Relaxed structures from a DFT study of interstitial H in Al7BN8 (Cm)

They can include metastable forms and reference structures, such as a clean host or a free molecule. Learned potentials proposed many of the starting structures, and made any amorphous part.

A periodic cell (Al105B15HN120, charge -1), relaxed in r2SCAN:
241
Lattice="9.7746 -9.1373 5.2844 -9.7746 -9.1373 -5.2844 4.8652 -9.1373 -10.5552" pbc="T T T"
Al 0.055 -22.855 -13.146
Al 0.062 -19.782 -13.149
N -1.852 -19.666 -13.086
N -1.858 -16.864 -13.078
Al 0.058 -16.754 -13.14
Al -4.824 -16.731 -13.142
Al 0.054 -13.684 -13.14
N 0.801 -21.319 -12.302
B -2.441 -18.26 -12.278
N 0.644 -18.271 -12.28
N -4.231 -15.219 -12.277
Al -2.387 -15.21 -12.257
N 0.814 -15.228 -12.307
N -1.939 -12.121 -10.891
N 2.956 -21.32 -10.689
N -1.918 -18.26 -10.683
N 3 -15.243 -10.696
Al -0.021 -18.264 -10.563
Al -4.88 -15.219 -10.554
N 3.118 -24.364 -10.544
Al 0.115 -21.316 -10.541
N 3.111 -18.271 -10.543
N -1.751 -15.19 -10.508
Al 0.138 -15.214 -10.543
Al -0.052 -12.191 -10.533
N 3.155 -12.161 -10.547
Al -2.358 -13.586 -9.758
Al 2.48 -22.874 -9.652
N 5.476 -22.818 -9.654
Al 2.475 -19.761 -9.656
N 5.467 -19.82 -9.658
Al 2.478 -16.775 -9.653
N 0.722 -13.688 -9.724
Al 2.553 -13.674 -9.68
N 5.484 -25.909 -9.639
N 0.593 -19.766 -9.643
N 0.595 -16.771 -9.641
N -4.287 -16.727 -9.634
Al -2.404 -16.703 -9.627
N 5.476 -16.732 -9.633
N -4.238 -13.724 -9.635
N 5.487 -13.726 -9.643
N 0.598 -10.678 -9.642
Al 2.478 -10.694 -9.642
N 5.508 -10.627 -9.642
N -1.467 -12.801 -8.382
Al 0.143 -13.55 -7.971
Al 4.949 -22.85 -7.871
N 7.902 -19.884 -7.868
Al 0.068 -19.802 -7.86
Al 4.934 -19.775 -7.875
Al 9.818 -19.811 -7.855
Al 4.93 -16.754 -7.855
Al 0.031 -16.719 -7.865
Al -4.776 -13.722 -7.851
Al 4.953 -13.687 -7.861
Al -4.799 -10.662 -7.868
Al 0.005 -10.665 -7.875
Al 4.967 -10.66 -7.866
N 3.031 -22.964 -7.81
N 7.91 -22.724 -7.844
N 3.018 -19.661 -7.811
N 3.008 -16.857 -7.802
N -1.881 -16.756 -7.784
Al 9.815 -16.751 -7.837
N 7.903 -16.622 -7.792
N 7.914 -13.826 -7.802
N 3.048 -13.569 -7.81
N -6.719 -10.781 -7.81
N 3.064 -10.764 -7.809
N -1.894 -10.294 -7.751
N 3.034 -7.479 -7.804
H -2.102 -14.524 -7.445
N 5.673 -21.308 -7.053
B 7.328 -21.278 -7.063
N 0.571 -15.144 -7.05
N 0.661 -21.313 -6.997
Al 2.503 -21.315 -6.987
N 10.413 -21.313 -6.987
N 0.807 -18.255 -7.019
B 2.435 -18.262 -7.003
N 5.524 -18.269 -7.001
Al 7.367 -18.277 -6.982
N 10.58 -18.28 -7.004
N -4.156 -15.318 -6.976
Al 2.443 -15.195 -7.007
N 5.696 -15.223 -7.019
B 7.325 -15.229 -6.996
N 10.414 -15.229 -6.994
B -7.3 -12.182 -7.012
N -4.195 -12.187 -7.008
N 5.546 -12.175 -6.998
Al 7.384 -12.177 -6.986
N 0.906 -12.123 -7.001
B 2.474 -12.141 -6.989
Al -2.357 -11.986 -7.048
N -4.094 -9.098 -7.018
B -2.438 -9.057 -7.014
N 0.648 -9.136 -7.013
Al 2.486 -9.134 -6.995
N 5.708 -9.127 -7.016
B -2.532 -15.464 -6.89
N 2.979 -18.272 -5.407
N 12.746 -18.276 -5.387
N 7.856 -15.223 -5.405
N -6.777 -12.181 -5.412
N 3.001 -12.173 -5.39
N -1.915 -9.1 -5.379
N 2.989 -6.083 -5.403
N 3.147 -21.317 -5.261
Al 5.03 -21.313 -5.268
Al 0.112 -18.274 -5.261
Al 4.886 -18.279 -5.275
N 8.007 -18.274 -5.255
Al 9.882 -18.274 -5.251
N -1.946 -15.314 -5.316
Al -0.049 -15.22 -5.305
N 3.109 -15.221 -5.284
Al 4.992 -15.224 -5.269
Al 9.755 -15.227 -5.276
Al -4.875 -12.187 -5.296
N -1.75 -12.188 -5.305
Al 0.135 -12.178 -5.286
Al 4.888 -12.178 -5.28
N 8.013 -12.179 -5.257
N -6.633 -9.127 -5.264
Al -4.754 -9.124 -5.265
Al -0.015 -9.128 -5.297
N 3.132 -9.132 -5.268
Al 5.01 -9.133 -5.262
Al 0.126 -6.084 -5.264
N 0.62 -19.819 -4.363
Al 2.503 -19.826 -4.371
N 5.52 -19.775 -4.359
N 5.484 -16.766 -4.364
Al 7.371 -16.779 -4.364
N 0.603 -16.717 -4.382
Al 2.483 -16.714 -4.386
N 10.377 -16.72 -4.358
Al 12.256 -16.718 -4.365
N -4.283 -13.691 -4.372
Al -2.401 -13.689 -4.402
N 0.597 -13.729 -4.378
Al 2.482 -13.732 -4.385
N 5.494 -13.682 -4.364
Al 7.375 -13.673 -4.368
N 10.373 -13.727 -4.358
N -4.268 -10.683 -4.374
Al -2.383 -10.687 -4.388
N 5.5 -10.68 -4.359
Al 7.38 -10.685 -4.365
Al -7.257 -10.622 -4.378
N 0.604 -10.629 -4.371
Al 2.487 -10.622 -4.379
Al -7.274 -7.638 -4.373
N -4.277 -7.577 -4.361
Al -2.394 -7.564 -4.364
N 0.612 -7.634 -4.372
Al 2.49 -7.642 -4.382
N 0.624 -4.539 -4.362
Al 2.508 -4.532 -4.366
Al 7.424 -19.804 -4.342
Al -2.415 -16.835 -4.32
Al 0.074 -16.765 -2.596
Al 9.832 -16.754 -2.579
Al 4.944 -16.722 -2.585
Al 0.06 -13.694 -2.6
Al 4.946 -13.714 -2.588
Al 9.843 -13.687 -2.577
Al 0.066 -10.671 -2.596
Al 4.942 -10.668 -2.586
Al 4.92 -7.672 -2.575
Al 0.078 -7.598 -2.593
Al 0.081 -4.576 -2.584
N -1.843 -16.896 -2.501
N 7.917 -16.792 -2.525
N 3.026 -16.617 -2.54
N 3.028 -13.831 -2.541
N -1.856 -13.579 -2.543
N 7.924 -13.566 -2.522
N -1.85 -10.787 -2.538
N 7.924 -10.818 -2.518
N 3.026 -10.539 -2.537
N 3.015 -7.755 -2.535
N -1.838 -7.482 -2.527
N -1.836 -4.688 -2.524
N 3.067 -4.447 -2.523
N 0.814 -15.227 -1.753
N 0.668 -18.272 -1.723
Al 2.511 -18.269 -1.709
Al -2.384 -15.231 -1.716
B 2.446 -15.23 -1.737
N 5.534 -15.213 -1.716
Al 7.376 -15.192 -1.696
N 10.596 -15.22 -1.735
B 12.225 -15.222 -1.72
B -2.434 -12.184 -1.736
N 0.65 -12.185 -1.732
Al 2.491 -12.186 -1.724
N 5.704 -12.191 -1.74
B 7.344 -12.192 -1.729
N 5.524 -9.174 -1.706
Al 7.364 -9.212 -1.682
Al -2.381 -9.132 -1.719
N 0.81 -9.138 -1.749
B 2.44 -9.136 -1.734
B -2.416 -6.091 -1.726
N 0.675 -6.089 -1.728
Al 2.516 -6.095 -1.708
Al -2.39 -3.043 -1.699
N 0.844 -3.045 -1.746
N 2.976 -15.229 -0.14
N 7.872 -12.19 -0.119
N 2.968 -9.133 -0.142
Al 0.006 -18.273 -0.004
Al 0.13 -15.23 0.007
Al 4.876 -15.223 -0.001
N 8.023 -15.213 0.028
Al -0.01 -12.184 -0.015
N 3.131 -12.183 -0.001
Al 5.01 -12.187 0.017
Al 9.771 -12.18 0.004
Al 4.865 -9.155 0.007
N 8.01 -9.167 0.043
Al 0.121 -9.132 0.009
Al 0.021 -6.097 -0.011
N 3.111 -6.098 0.034
Al 0.156 -3.033 0.011
Al 4.981 -6.122 0.052
Al 2.493 -13.676 0.888
N 5.501 -13.729 0.919
Al 7.38 -13.732 0.921
Al 2.483 -10.685 0.875
Al 7.377 -10.652 0.929
N 5.5 -10.647 0.922
N 5.475 -7.67 0.945
Al 2.488 -7.592 0.919
Al 2.502 -4.595 0.911
Al 9.854 -10.649 2.701
N 7.937 -10.54 2.766
B 7.349 -9.141 3.577

A periodic cell (Al42B6HN48, charge +1), relaxed in HSE06:
97
Lattice="9.7657 0 0.0055 4.8829 -9.1373 0.0027 -0.0177 0 -10.5579" pbc="T T T"
Al 4.99 -6.073 -10.55
Al 9.83 -9.115 -10.502
N 12.873 -6.056 -10.529
N 5.459 -7.63 -9.662
Al 7.342 -7.633 -9.661
N 10.357 -4.58 -9.657
N 5.479 -4.528 -9.656
Al 7.359 -4.529 -9.666
Al 2.462 -1.479 -9.664
N 5.471 -1.529 -9.659
Al 7.341 -1.542 -9.676
N 10.337 -1.476 -9.672
N 10.348 -7.566 -9.631
Al 12.224 -7.5 -9.583
Al 2.473 -4.568 -9.645
Al 4.947 -7.597 -7.871
Al 9.809 -7.618 -7.854
Al 4.94 -4.578 -7.875
Al 9.824 -4.555 -7.881
Al 4.944 -1.508 -7.872
Al 9.82 -1.526 -7.886
N 7.895 -7.747 -7.821
N 12.791 -7.467 -7.779
N 3.022 -4.698 -7.806
N 7.904 -4.444 -7.837
N 7.905 -1.634 -7.841
N 3.022 -1.385 -7.824
N 5.696 -9.132 -7.042
B 7.324 -9.132 -7.026
N 10.418 -9.132 -7.006
Al 12.258 -9.132 -6.994
N 5.529 -6.087 -7.009
Al 7.367 -6.093 -7.009
N 10.579 -6.084 -7.026
B 12.204 -6.081 -6.997
B 7.328 -3.081 -7.043
Al 2.491 -3.038 -7.007
N 5.701 -3.045 -7.042
N 10.42 -3.041 -7.038
N 7.862 -3.095 -5.502
N 7.86 -9.129 -5.435
N 12.723 -6.095 -5.395
Al 9.754 -9.131 -5.295
Al 4.859 -6.091 -5.296
N 8.007 -6.112 -5.286
Al 9.884 -6.091 -5.277
N 3.144 -3.052 -5.287
Al 5.011 -3.054 -5.282
Al 9.768 -3.054 -5.328
Al 0.131 -0.009 -5.286
N 8.009 -0.013 -5.253
Al 7.374 -1.578 -4.513
Al 12.231 -7.654 -4.372
N 5.456 -7.594 -4.364
Al 7.349 -7.591 -4.395
N 10.361 -7.637 -4.36
N 5.496 -4.596 -4.378
Al 7.373 -4.627 -4.407
Al 2.485 -4.526 -4.389
N 10.364 -4.54 -4.374
Al 2.531 -1.55 -4.417
N 10.435 -1.562 -4.433
N 5.503 -1.494 -4.37
N 8.097 -1.86 -2.796
Al 9.969 -1.609 -2.663
Al 4.949 -7.63 -2.582
Al 9.781 -7.557 -2.606
Al 4.959 -4.553 -2.605
Al 9.83 -4.588 -2.6
Al 4.974 -1.519 -2.59
N 12.751 -7.703 -2.453
N 7.882 -7.51 -2.538
N 7.91 -4.806 -2.547
N 3.051 -4.412 -2.541
N 3.052 -1.636 -2.543
H 7.769 -1.057 -2.27
N 5.689 -6.098 -1.752
B 7.329 -6.121 -1.753
N 0.611 -0.045 -1.768
N 10.607 -9.046 -1.701
N 10.416 -6.082 -1.722
Al 12.248 -5.989 -1.685
Al 7.382 -3.218 -1.731
B 2.476 -3.056 -1.728
N 10.641 -3.083 -1.746
N 5.556 -3.035 -1.734
Al 2.471 -0.011 -1.726
B 12.04 -8.629 -1.463
N 12.701 -9.038 -0.15
N 7.848 -6.09 -0.148
N 2.984 -3.03 -0.141
N 7.988 -9.125 0.002
Al 14.636 -9.116 -0.03
Al 9.743 -6.076 -0.007
Al 4.878 -3.034 -0.016
N 8.014 -3.028 -0.02
Al 9.899 -3.036 -0.006

A periodic cell (Al42B6HN48, net moment 1 μB), relaxed in HSE06:
97
Lattice="9.7657 0 0.0055 4.8829 -9.1373 0.0027 -0.0177 0 -10.5579" pbc="T T T"
N 7.962 -9.127 -10.549
Al 9.832 -9.106 -10.52
N 12.871 -6.06 -10.53
N 5.462 -7.631 -9.659
Al 7.342 -7.635 -9.659
Al 2.474 -4.574 -9.651
N 10.358 -4.579 -9.654
N 5.478 -4.531 -9.659
Al 7.359 -4.531 -9.675
Al 2.464 -1.482 -9.662
N 5.468 -1.526 -9.659
Al 7.348 -1.53 -9.682
N 10.345 -1.484 -9.663
N 10.34 -7.563 -9.628
Al 12.223 -7.523 -9.602
Al 4.941 -7.594 -7.874
Al 9.812 -7.617 -7.855
Al 4.939 -4.575 -7.879
Al 9.824 -4.555 -7.879
Al 4.945 -1.506 -7.875
Al 9.82 -1.529 -7.882
N 7.896 -7.745 -7.815
N 12.786 -7.455 -7.775
N 3.022 -4.692 -7.809
N 7.904 -4.447 -7.844
N 7.903 -1.642 -7.837
N 3.022 -1.384 -7.818
N 5.695 -9.13 -7.042
B 7.328 -9.13 -7.022
N 10.419 -9.131 -7.006
Al 12.26 -9.129 -6.995
N 5.529 -6.083 -7.011
Al 7.368 -6.09 -7.007
N 10.577 -6.083 -7.022
B 12.209 -6.087 -6.995
B 7.333 -3.073 -7.047
Al 2.492 -3.039 -7.003
N 5.697 -3.044 -7.045
N 10.42 -3.042 -7.029
N 7.857 -3.095 -5.517
N 7.867 -9.126 -5.433
N 12.726 -6.089 -5.399
Al 9.763 -9.13 -5.29
Al 4.861 -6.089 -5.295
N 8.008 -6.104 -5.283
Al 9.887 -6.09 -5.27
N 3.144 -3.053 -5.283
Al 5.013 -3.051 -5.282
Al 9.762 -3.047 -5.315
Al 0.131 -0.005 -5.285
N 8.01 -0.013 -5.256
Al 7.382 -1.582 -4.499
N 5.469 -7.59 -4.374
Al 7.356 -7.587 -4.39
N 10.362 -7.634 -4.356
Al 12.242 -7.65 -4.357
N 5.495 -4.594 -4.376
Al 7.377 -4.616 -4.398
Al 2.485 -4.527 -4.379
N 10.363 -4.537 -4.371
N 10.444 -1.553 -4.436
Al 2.536 -1.547 -4.41
N 5.506 -1.496 -4.373
N 8.112 -1.894 -2.821
Al 9.947 -1.61 -2.664
Al 4.93 -7.631 -2.592
Al 9.786 -7.567 -2.587
Al 4.957 -4.554 -2.598
Al 9.82 -4.579 -2.595
Al 4.976 -1.506 -2.583
N 12.771 -7.655 -2.495
N 7.877 -7.507 -2.538
N 7.901 -4.813 -2.538
N 3.047 -4.404 -2.531
N 3.049 -1.637 -2.543
H 7.746 -0.937 -2.268
N 5.688 -6.103 -1.753
B 7.324 -6.125 -1.758
N 0.605 -0.045 -1.765
N 10.54 -9.055 -1.706
N 10.411 -6.074 -1.722
Al 12.249 -6.018 -1.695
Al 7.387 -3.196 -1.742
B 2.476 -3.061 -1.731
N 10.643 -3.079 -1.742
N 5.555 -3.036 -1.735
Al 2.468 -0.012 -1.724
B 12.1 -8.799 -1.554
N 12.711 -9.049 -0.08
N 7.848 -6.095 -0.143
N 2.989 -3.031 -0.136
Al 14.619 -9.124 -0.023
Al 5.002 -6.08 0.004
Al 9.745 -6.078 -0.009
Al 4.883 -3.03 -0.017
N 8.014 -3.031 -0.019
Al 9.898 -3.035 -0.005

A periodic cell (Al42B6HN48, charge -1), relaxed in HSE06:
97
Lattice="9.7657 0 0.0055 4.8829 -9.1373 0.0027 -0.0177 0 -10.5579" pbc="T T T"
N 8.027 -9.135 -10.536
Al 5.033 -6.093 -10.539
Al 9.734 -6.093 -10.471
N 12.921 -6.093 -10.527
N 8.027 -3.05 -10.535
Al 9.911 -3.041 -10.536
Al 5.029 -0.008 -10.539
N 10.426 -7.627 -9.652
N 10.425 -4.559 -9.652
N 5.507 -7.643 -9.639
Al 7.397 -7.64 -9.629
Al 12.283 -7.588 -9.636
Al 2.517 -4.598 -9.642
N 5.508 -4.543 -9.639
Al 7.398 -4.546 -9.629
N 5.5 -1.556 -9.637
Al 7.383 -1.556 -9.642
Al 2.501 -1.492 -9.644
N 10.383 -1.493 -9.634
H 8.87 -6.093 -8.642
Al 4.983 -7.614 -7.852
Al 9.785 -7.548 -7.894
Al 4.983 -4.572 -7.853
Al 9.786 -4.639 -7.893
Al 9.829 -1.563 -7.852
Al 4.947 -1.486 -7.855
N 7.859 -7.863 -7.75
N 12.834 -7.477 -7.787
N 3.069 -4.707 -7.795
N 7.911 -1.619 -7.798
N 3.029 -1.429 -7.799
N 7.86 -4.322 -7.749
N 10.411 -9.094 -7.009
Al 12.254 -9.11 -6.983
N 5.576 -6.093 -7.002
Al 7.43 -6.093 -7.039
N 10.66 -6.094 -6.979
B 12.246 -6.096 -6.986
Al 2.489 -3.076 -6.989
N 10.411 -3.091 -7.009
N 5.689 -3.016 -7.009
B 7.322 -3.025 -7.002
N 0.807 -0.033 -7.01
B 2.439 -0.024 -7.005
N 12.78 -6.094 -5.38
N 7.862 -3.029 -5.388
N 2.979 -0.019 -5.391
Al 9.763 -9.125 -5.289
N 12.898 -9.132 -5.25
Al 4.907 -6.093 -5.287
N 8.041 -6.093 -5.286
Al 9.925 -6.093 -5.256
N 3.133 -3.054 -5.255
Al 9.764 -3.061 -5.289
Al 5.012 -3.039 -5.26
Al 0.129 -0.01 -5.262
N 5.511 -7.595 -4.364
Al 7.397 -7.586 -4.385
Al 12.273 -7.644 -4.355
N 5.511 -4.59 -4.364
Al 7.396 -4.6 -4.385
Al 2.508 -4.543 -4.361
Al 2.5 -1.563 -4.366
N 10.382 -1.559 -4.358
N 5.499 -1.49 -4.362
Al 7.383 -1.486 -4.363
N 10.391 -7.639 -4.341
N 10.391 -4.547 -4.341
Al 4.972 -7.627 -2.585
Al 9.854 -7.595 -2.559
Al 4.972 -4.559 -2.585
Al 9.854 -4.591 -2.559
Al 4.972 -1.533 -2.583
Al 9.855 -1.516 -2.579
N 12.817 -7.745 -2.508
N 7.934 -7.489 -2.535
N 7.933 -4.697 -2.536
N 3.052 -4.441 -2.514
N 3.053 -1.658 -2.519
N 7.936 -1.391 -2.515
N 5.715 -6.093 -1.752
Al 7.406 -9.134 -1.705
B 7.35 -6.093 -1.726
N 10.431 -6.093 -1.672
Al 12.272 -6.093 -1.68
Al 7.406 -3.052 -1.705
B 2.477 -3.045 -1.718
N 5.565 -3.047 -1.722
N 10.613 -3.042 -1.737
N 0.682 -0.001 -1.724
N 5.73 -0.006 -1.74
B 7.36 -0.003 -1.716
N 7.846 -6.093 -0.19
N 3.012 -3.041 -0.134
N 7.895 -0.008 -0.131
Al 4.907 -3.048 -0.002
Al 0.024 -0.001 -0.004

A periodic cell (Al42B6HN48, charge +1), relaxed in DD-RSH-CAM:
97
Lattice="9.7657 0 0.0055 4.8829 -9.1373 0.0027 -0.0177 0 -10.5579" pbc="T T T"
Al 9.829 -9.113 -10.5
Al 4.989 -6.073 -10.549
N 12.871 -6.054 -10.528
N 5.459 -7.629 -9.662
Al 7.341 -7.633 -9.662
N 10.357 -4.578 -9.657
N 5.478 -4.529 -9.657
Al 7.357 -4.528 -9.667
Al 2.462 -1.478 -9.665
N 5.47 -1.528 -9.66
Al 7.339 -1.542 -9.678
N 10.337 -1.477 -9.673
N 10.347 -7.565 -9.63
Al 12.222 -7.498 -9.582
Al 2.472 -4.568 -9.645
Al 4.947 -7.597 -7.872
Al 9.81 -7.619 -7.853
Al 4.941 -4.579 -7.875
Al 9.824 -4.554 -7.881
Al 4.945 -1.508 -7.872
Al 9.821 -1.526 -7.887
N 7.896 -7.744 -7.822
N 12.791 -7.469 -7.781
N 3.022 -4.695 -7.806
N 7.904 -4.446 -7.839
N 7.905 -1.631 -7.844
N 3.022 -1.387 -7.826
N 5.694 -9.131 -7.041
B 7.324 -9.132 -7.025
N 10.418 -9.132 -7.007
Al 12.256 -9.131 -6.994
N 5.529 -6.088 -7.009
Al 7.366 -6.094 -7.007
N 10.577 -6.084 -7.024
B 12.203 -6.081 -6.995
B 7.327 -3.082 -7.04
Al 2.49 -3.038 -7.006
N 5.698 -3.046 -7.041
N 10.42 -3.041 -7.038
N 7.864 -3.095 -5.501
N 7.862 -9.129 -5.432
N 12.726 -6.095 -5.392
Al 9.756 -9.132 -5.295
Al 4.86 -6.092 -5.297
N 8.005 -6.112 -5.285
Al 9.882 -6.091 -5.276
N 3.141 -3.052 -5.286
Al 5.009 -3.055 -5.282
Al 9.77 -3.055 -5.328
Al 0.13 -0.009 -5.286
N 8.007 -0.014 -5.253
Al 7.375 -1.581 -4.514
Al 12.229 -7.655 -4.373
N 5.456 -7.595 -4.364
Al 7.349 -7.591 -4.395
N 10.36 -7.636 -4.36
N 5.495 -4.596 -4.378
Al 7.371 -4.628 -4.408
Al 2.484 -4.526 -4.39
N 10.364 -4.542 -4.374
Al 2.529 -1.55 -4.419
N 10.434 -1.562 -4.433
N 5.505 -1.496 -4.37
N 8.101 -1.869 -2.802
Al 9.97 -1.611 -2.664
Al 4.95 -7.631 -2.581
Al 9.783 -7.554 -2.605
Al 4.959 -4.553 -2.605
Al 9.831 -4.589 -2.601
Al 4.976 -1.521 -2.592
N 12.75 -7.7 -2.451
N 7.884 -7.51 -2.539
N 7.91 -4.803 -2.548
N 3.051 -4.414 -2.542
N 3.054 -1.633 -2.545
H 7.776 -1.072 -2.281
N 5.688 -6.098 -1.752
B 7.329 -6.12 -1.753
N 0.613 -0.046 -1.769
N 10.606 -9.041 -1.698
N 10.417 -6.079 -1.721
Al 12.247 -5.987 -1.682
Al 7.384 -3.219 -1.732
B 2.475 -3.056 -1.726
N 10.64 -3.082 -1.746
N 5.559 -3.035 -1.735
Al 2.473 -0.01 -1.725
B 12.039 -8.626 -1.46
N 12.702 -9.034 -0.149
N 7.85 -6.09 -0.145
N 2.987 -3.029 -0.139
Al 4.872 -9.115 -0.036
N 7.988 -9.124 0.003
Al 9.744 -6.074 -0.006
Al 4.88 -3.034 -0.017
N 8.012 -3.029 -0.021
Al 9.897 -3.036 -0.005

A periodic cell (Al42B6HN48, net moment 1 μB), relaxed in DD-RSH-CAM:
97
Lattice="9.7657 0 0.0055 4.8829 -9.1373 0.0027 -0.0177 0 -10.5579" pbc="T T T"
Al 4.983 -6.079 -10.553
N 7.961 -9.127 -10.548
Al 9.831 -9.105 -10.519
N 12.869 -6.059 -10.529
N 5.462 -7.629 -9.659
Al 7.341 -7.635 -9.66
Al 2.474 -4.574 -9.652
N 10.358 -4.578 -9.654
N 5.478 -4.531 -9.659
Al 7.358 -4.53 -9.675
Al 2.464 -1.481 -9.663
N 5.468 -1.525 -9.659
Al 7.346 -1.53 -9.682
N 10.345 -1.484 -9.664
N 10.341 -7.562 -9.627
Al 12.222 -7.522 -9.602
Al 4.942 -7.593 -7.874
Al 9.813 -7.617 -7.856
Al 4.94 -4.576 -7.88
Al 9.825 -4.554 -7.879
Al 4.946 -1.505 -7.876
Al 9.821 -1.529 -7.883
N 7.897 -7.742 -7.816
N 12.787 -7.457 -7.777
N 3.023 -4.689 -7.81
N 7.905 -4.449 -7.845
N 7.905 -1.639 -7.838
N 3.023 -1.386 -7.82
N 5.693 -9.129 -7.04
B 7.327 -9.129 -7.021
N 10.419 -9.131 -7.006
Al 12.258 -9.129 -6.993
N 5.529 -6.083 -7.011
Al 7.367 -6.09 -7.006
N 10.575 -6.083 -7.02
B 12.208 -6.087 -6.995
B 7.333 -3.074 -7.044
Al 2.491 -3.038 -7.002
N 5.695 -3.045 -7.044
N 10.42 -3.042 -7.029
N 7.86 -3.095 -5.515
N 7.87 -9.126 -5.431
N 12.728 -6.089 -5.396
Al 9.765 -9.13 -5.29
Al 4.862 -6.09 -5.296
N 8.006 -6.104 -5.283
Al 9.884 -6.091 -5.269
N 3.142 -3.052 -5.282
Al 5.011 -3.051 -5.281
Al 9.763 -3.048 -5.316
Al 0.13 -0.005 -5.284
N 8.008 -0.014 -5.255
Al 7.384 -1.584 -4.499
N 5.469 -7.591 -4.374
Al 7.355 -7.587 -4.39
N 10.361 -7.634 -4.357
Al 12.24 -7.65 -4.357
N 5.495 -4.593 -4.377
Al 7.375 -4.617 -4.399
Al 2.484 -4.526 -4.38
N 10.363 -4.539 -4.371
N 10.444 -1.553 -4.436
Al 2.533 -1.547 -4.411
N 5.507 -1.498 -4.373
N 8.116 -1.901 -2.826
Al 9.947 -1.612 -2.665
Al 4.931 -7.632 -2.591
Al 9.787 -7.565 -2.586
Al 4.957 -4.553 -2.599
Al 9.822 -4.581 -2.596
Al 4.977 -1.506 -2.584
N 12.77 -7.651 -2.494
N 7.878 -7.508 -2.538
N 7.901 -4.811 -2.539
N 3.046 -4.406 -2.532
N 3.049 -1.633 -2.545
H 7.751 -0.948 -2.275
N 5.686 -6.102 -1.752
B 7.324 -6.123 -1.758
N 0.606 -0.045 -1.766
N 10.537 -9.052 -1.704
N 10.412 -6.072 -1.721
Al 12.248 -6.018 -1.694
Al 7.388 -3.196 -1.744
B 2.474 -3.062 -1.73
N 10.641 -3.079 -1.742
N 5.557 -3.036 -1.736
Al 2.468 -0.01 -1.723
B 12.101 -8.805 -1.557
N 12.713 -9.046 -0.077
N 7.85 -6.094 -0.14
N 2.991 -3.031 -0.134
Al 14.619 -9.123 -0.023
Al 9.746 -6.077 -0.008
Al 4.884 -3.03 -0.018
N 8.012 -3.031 -0.02
Al 9.897 -3.035 -0.004

A periodic cell (Al42B6HN48, charge -1), relaxed in DD-RSH-CAM:
97
Lattice="9.7657 0 0.0055 4.8829 -9.1373 0.0027 -0.0177 0 -10.5579" pbc="T T T"
N 8.025 -9.136 -10.535
Al 5.03 -6.093 -10.538
Al 9.735 -6.093 -10.471
N 12.918 -6.093 -10.526
N 8.025 -3.05 -10.535
Al 9.91 -3.04 -10.536
Al 5.027 -0.008 -10.539
N 10.426 -7.629 -9.653
N 10.425 -4.557 -9.653
N 5.506 -7.642 -9.639
Al 7.394 -7.642 -9.631
Al 12.281 -7.588 -9.638
Al 2.515 -4.598 -9.644
N 5.507 -4.544 -9.64
Al 7.395 -4.544 -9.63
N 5.5 -1.555 -9.638
Al 7.382 -1.556 -9.642
Al 2.5 -1.492 -9.645
N 10.384 -1.494 -9.635
H 8.877 -6.092 -8.64
Al 4.982 -7.613 -7.853
Al 9.787 -7.548 -7.895
Al 4.982 -4.574 -7.854
Al 9.788 -4.639 -7.894
Al 9.831 -1.563 -7.853
Al 4.948 -1.487 -7.855
N 7.86 -7.859 -7.752
N 12.834 -7.48 -7.789
N 3.068 -4.704 -7.797
N 7.861 -4.326 -7.75
N 7.912 -1.617 -7.8
N 3.03 -1.429 -7.801
N 10.412 -9.095 -7.009
Al 12.254 -9.111 -6.983
N 5.574 -6.093 -7.001
Al 7.426 -6.093 -7.034
N 10.658 -6.094 -6.977
B 12.245 -6.096 -6.985
Al 2.488 -3.075 -6.988
N 10.412 -3.091 -7.009
N 5.688 -3.017 -7.008
B 7.323 -3.029 -7.003
N 0.806 -0.032 -7.009
B 2.439 -0.02 -7.006
N 12.782 -6.094 -5.377
N 7.865 -3.03 -5.386
N 2.982 -0.018 -5.389
Al 9.765 -9.126 -5.289
N 12.897 -9.133 -5.25
Al 4.907 -6.093 -5.286
N 8.04 -6.093 -5.283
Al 9.924 -6.093 -5.254
N 3.131 -3.054 -5.255
Al 9.765 -3.061 -5.289
Al 5.011 -3.04 -5.26
Al 0.128 -0.01 -5.262
N 5.512 -7.596 -4.364
Al 7.396 -7.586 -4.384
Al 12.273 -7.644 -4.356
N 5.511 -4.59 -4.365
Al 7.395 -4.6 -4.384
Al 2.507 -4.542 -4.362
Al 2.499 -1.562 -4.368
N 10.382 -1.558 -4.359
N 5.5 -1.491 -4.362
Al 7.383 -1.487 -4.365
N 10.391 -7.638 -4.341
N 10.391 -4.548 -4.341
Al 4.973 -7.628 -2.585
Al 9.855 -7.595 -2.56
Al 4.973 -4.559 -2.585
Al 9.855 -4.591 -2.56
Al 4.973 -1.534 -2.584
Al 9.856 -1.515 -2.58
N 12.819 -7.743 -2.51
N 7.935 -7.492 -2.535
N 7.935 -4.694 -2.536
N 3.053 -4.443 -2.515
N 3.054 -1.655 -2.521
N 7.937 -1.394 -2.518
Al 7.405 -9.134 -1.704
N 5.714 -6.093 -1.749
B 7.35 -6.093 -1.721
N 10.432 -6.093 -1.673
Al 12.271 -6.093 -1.68
Al 7.405 -3.051 -1.703
B 2.477 -3.045 -1.718
N 5.565 -3.047 -1.722
N 10.612 -3.042 -1.736
N 0.682 -0.001 -1.724
N 5.729 -0.006 -1.739
B 7.36 -0.003 -1.716
N 7.849 -6.093 -0.186
N 3.014 -3.041 -0.132
N 7.897 -0.008 -0.129
Al 4.907 -3.048 -0.002
Al 0.024 -0.001 -0.004
